Relaxed structures: In0.5625Ga0.4375As0.875P0.125/In0.3125Al0.6875As0.875P0.125 on InP(001)

Each layer is strained to the substrate's lattice, and an alloy is one quasirandom cell.

A superlattice of the two layers (Al15As42Ga9In24P6), relaxed in r2SCAN:
96
Lattice="8.3226 0 0 0 8.3226 0 0 0 34.4816" pbc="T T T"
Ga 4.214 0 0.742
In 8.288 8.296 0.679
In 8.239 4.202 0.79
In 4.241 4.156 0.889
As 2.17 0.022 2.087
As 6.169 8.241 2.222
As 2.052 4.142 2.289
P 6.266 4.263 2.413
In 6.236 2.069 3.741
In 2.092 6.311 3.72
Ga 6.232 6.267 3.697
In 2.09 2.009 3.767
As 4.274 6.337 5.173
As 8.213 6.348 5.154
As 4.17 1.987 5.328
As 8.317 1.976 5.302
In 4.194 4.214 6.696
In 8.284 4.203 6.681
Ga 4.205 8.271 6.682
Ga 8.279 8.278 6.665
As 2.07 8.206 7.981
As 6.253 8.308 8.093
As 2.079 4.274 8.191
As 6.237 4.163 8.295
In 2.095 2.021 9.523
Ga 6.236 2.017 9.528
Ga 2.037 6.301 9.536
Ga 6.282 6.295 9.541
P 8.316 6.274 10.811
As 8.215 2.067 10.939
As 4.166 6.362 10.857
As 4.276 1.961 10.993
In 4.23 4.212 12.35
In 8.243 4.256 12.372
In 8.29 8.244 12.404
Ga 4.209 8.268 12.397
As 2.092 4.18 13.811
As 2.19 8.294 13.788
P 6.215 4.29 13.921
As 6.143 8.194 13.909
In 2.129 2.074 15.322
In 6.195 2.126 15.282
Ga 6.19 6.187 15.343
In 2.131 6.237 15.393
As 8.203 6.156 16.749
As 8.312 2.161 16.781
As 4.175 2.083 16.945
As 4.285 6.228 16.911
Al 8.288 4.157 18.171
In 8.269 8.316 18.224
Al 4.193 4.16 18.27
Al 4.213 8.315 18.26
As 2.042 4.195 19.498
As 6.28 4.065 19.613
As 2.165 8.295 19.598
As 6.153 0.091 19.753
In 2.056 2.11 21.083
Al 6.257 2.119 21.124
In 6.29 6.199 21.145
In 2.017 6.217 21.156
As 4.249 2.193 22.522
As 8.226 2.074 22.611
As 4.159 6.145 22.622
P 8.308 6.251 22.703
Al 8.303 4.193 23.938
In 4.208 0.029 24.005
Al 4.173 4.148 23.976
Al 8.264 8.292 23.982
As 2.078 4.156 25.284
As 6.24 4.167 25.311
As 1.969 0.001 25.392
P 6.351 8.318 25.413
Al 6.258 2.064 26.639
Al 2.069 2.109 26.668
Al 2.077 6.211 26.686
Al 6.251 6.26 26.655
As 4.17 2.071 27.992
As 8.316 2.196 27.973
As 8.307 6.132 28.006
As 4.18 6.252 28.027
Al 4.171 0.014 29.389
In 8.315 0.02 29.411
Al 4.183 4.148 29.365
Al 8.298 4.144 29.44
As 2.105 4.156 30.7
As 2.189 0.003 30.805
As 6.211 4.067 30.786
As 6.135 0.093 30.852
In 2.133 2.111 32.33
Al 6.201 2.091 32.267
In 2.087 6.211 32.315
In 6.234 6.229 32.287
As 8.2 2.118 33.672
P 8.311 6.215 33.729
As 4.299 2.031 33.824
As 4.174 6.293 33.875
